Relaxed structures from a DFT study of Cl substituting for Ru at the Σ5 (210)[001] symmetric tilt grain boundary in CsCl-type RuAl

They can include metastable forms and reference structures, such as a clean host or a free molecule. Learned potentials proposed many of the starting structures, and made any amorphous part.

A bicrystal and its third vector (Al102ClRu101), relaxed in r2SCAN:
204
Lattice="8.9491 0 0 0 13.3405 -0.0009 0 -0.0016 23.1017" pbc="T T T"
Al 1.492 8.806 0.242
Al 4.476 8.807 0.243
Al 7.457 8.807 0.243
Ru 0 10.876 0.175
Ru 2.983 10.876 0.175
Ru 5.966 10.876 0.175
Al 1.492 2.013 0.321
Al 4.475 2.012 0.323
Al 7.458 2.012 0.323
Ru 0 4 0.525
Ru 2.983 4 0.525
Ru 5.966 4 0.525
Al 1.492 5.796 1.624
Al 4.474 5.797 1.626
Al 7.459 5.797 1.626
Al 1.492 12.444 1.624
Al 4.476 12.445 1.624
Al 7.457 12.445 1.624
Ru 0.001 1.156 2.046
Ru 2.983 1.155 2.046
Ru 5.966 1.158 2.047
Ru 0 7.879 1.979
Ru 2.983 7.879 1.979
Ru 5.966 7.878 1.983
Al 1.492 3.215 2.71
Al 4.474 3.216 2.712
Al 7.458 3.216 2.711
Al 1.492 9.842 2.757
Al 4.474 9.839 2.766
Al 7.459 9.839 2.765
Ru 0.001 5.166 3.464
Ru 2.983 5.166 3.464
Ru 5.966 5.167 3.467
Ru 0.001 11.782 3.453
Ru 2.983 11.782 3.453
Ru 5.966 11.783 3.455
Al 1.492 0.481 4.085
Al 4.472 0.481 4.086
Al 7.461 0.481 4.085
Al 1.492 7.194 4.056
Al 4.478 7.195 4.063
Al 7.454 7.195 4.063
Ru 0.001 2.478 4.698
Ru 2.982 2.478 4.698
Ru 5.967 2.475 4.699
Ru 0.007 9.148 4.746
Ru 2.977 9.148 4.746
Ru 5.966 9.15 4.749
Al 1.492 4.444 5.438
Al 4.471 4.452 5.437
Al 7.462 4.452 5.437
Al 1.492 11.099 5.512
Al 4.475 11.099 5.507
Al 7.458 11.099 5.507
Ru 0.002 6.5 6.061
Ru 2.981 6.5 6.061
Ru 5.966 6.496 6.083
Ru 0.002 13.122 6.064
Ru 2.982 13.122 6.064
Ru 5.967 13.119 6.063
Al 1.491 1.808 6.687
Al 4.476 1.803 6.685
Al 7.457 1.803 6.685
Al 4.45 8.48 6.735
Al 7.482 8.48 6.735
Al 1.491 8.483 6.775
Ru 2.994 3.782 7.425
Ru 5.966 3.801 7.427
Ru 8.938 3.783 7.425
Ru 2.999 10.409 7.528
Ru 5.966 10.383 7.547
Ru 8.934 10.408 7.527
Al 1.491 5.757 7.91
Al 4.444 5.824 7.986
Al 7.489 5.825 7.986
Al 1.492 12.459 8.025
Al 4.476 12.477 8.022
Al 7.457 12.476 8.022
Ru 0.007 1.144 8.703
Ru 2.976 1.144 8.703
Ru 5.967 1.158 8.703
Ru 5.965 7.796 8.813
Ru 2.99 7.798 8.937
Ru 8.941 7.799 8.939
Al 4.434 3.041 9.441
Al 7.499 3.041 9.441
Al 1.491 3.072 9.438
Al 1.492 9.823 9.589
Al 4.471 9.722 9.689
Al 7.46 9.722 9.689
Ru 5.967 5.056 9.899
Ru 0.01 5.165 10.005
Ru 2.973 5.163 10.005
Ru 5.966 11.836 10.031
Ru 2.993 11.855 10.051
Ru 8.939 11.854 10.051
Cl 1.493 6.924 10.476
Al 1.491 0.533 10.579
Al 4.483 0.533 10.571
Al 7.45 0.532 10.572
Ru 4.69 7.045 10.847
Ru 7.24 7.046 10.848
Ru 2.992 2.407 11.702
Ru 5.966 2.437 11.711
Ru 8.939 2.407 11.703
Al 4.479 4.482 11.8
Al 7.454 4.483 11.8
Al 1.491 4.393 11.872
Al 1.492 11.314 11.865
Al 4.486 11.33 11.88
Al 7.446 11.33 11.88
Ru 5.966 9.32 12.016
Ru 3.013 9.358 12.017
Ru 8.92 9.358 12.015
Al 1.492 7.507 13.045
Al 1.491 0.884 13.181
Al 4.475 0.878 13.177
Al 7.457 0.878 13.177
Al 4.454 7.564 13.176
Al 7.479 7.564 13.176
Ru 2.993 5.434 13.539
Ru 8.94 5.434 13.539
Ru 5.966 5.505 13.48
Ru 0.003 12.174 13.596
Ru 2.98 12.175 13.596
Ru 5.966 12.178 13.607
Al 1.492 10.107 14.227
Al 4.469 10.118 14.246
Al 7.464 10.117 14.246
Al 4.491 3.485 14.321
Al 7.441 3.485 14.32
Al 1.492 3.481 14.369
Ru 2.986 1.541 15.014
Ru 5.966 1.54 15.01
Ru 8.945 1.541 15.014
Ru 0.022 8.168 14.978
Ru 2.962 8.168 14.979
Ru 5.966 8.185 15.006
Al 1.492 6.141 15.593
Al 4.476 6.153 15.598
Al 7.457 6.153 15.598
Al 1.492 12.847 15.639
Al 4.473 12.842 15.642
Al 7.459 12.842 15.642
Ru 5.966 10.844 16.244
Ru 0.004 10.85 16.239
Ru 2.98 10.85 16.239
Ru 2.991 4.184 16.294
Ru 5.967 4.189 16.281
Ru 8.942 4.183 16.294
Al 1.492 8.879 16.981
Al 4.46 8.879 16.979
Al 7.472 8.879 16.979
Al 1.492 2.238 17.072
Al 4.476 2.237 17.069
Al 7.456 2.237 17.07
Ru 0 0.209 17.619
Ru 2.983 0.209 17.62
Ru 5.966 0.209 17.619
Ru 0.001 6.838 17.595
Ru 2.982 6.839 17.595
Ru 5.967 6.842 17.592
Al 1.492 11.522 18.236
Al 4.474 11.52 18.235
Al 7.459 11.52 18.235
Al 1.492 4.852 18.265
Al 4.479 4.854 18.268
Al 7.455 4.854 18.268
Ru 0.001 9.542 18.976
Ru 2.983 9.542 18.976
Ru 5.967 9.541 18.974
Ru 0 2.944 19.104
Ru 2.984 2.944 19.105
Ru 5.967 2.939 19.1
Al 1.492 7.517 19.512
Al 4.475 7.517 19.511
Al 7.458 7.517 19.511
Al 1.492 0.857 19.578
Al 4.475 0.857 19.579
Al 7.458 0.857 19.579
Ru 0.001 12.174 20.262
Ru 2.983 12.174 20.262
Ru 5.967 12.174 20.26
Ru 0 5.557 20.364
Ru 2.983 5.557 20.364
Ru 5.966 5.556 20.368
Al 1.492 10.264 21.002
Al 4.476 10.263 20.999
Al 7.457 10.263 20.999
Al 1.492 3.634 21.243
Al 4.476 3.635 21.242
Al 7.457 3.635 21.242
Ru -0.001 8.172 21.49
Ru 2.984 8.172 21.49
Ru 5.966 8.17 21.489
Ru -0.001 1.497 21.587
Ru 2.984 1.497 21.587
Ru 5.966 1.498 21.588
Al 1.492 12.794 22.131
Al 4.476 12.793 22.13
Al 7.457 12.793 22.13
Ru 1.492 6.213 22.34
Ru 4.471 6.213 22.342
Ru 7.462 6.213 22.342
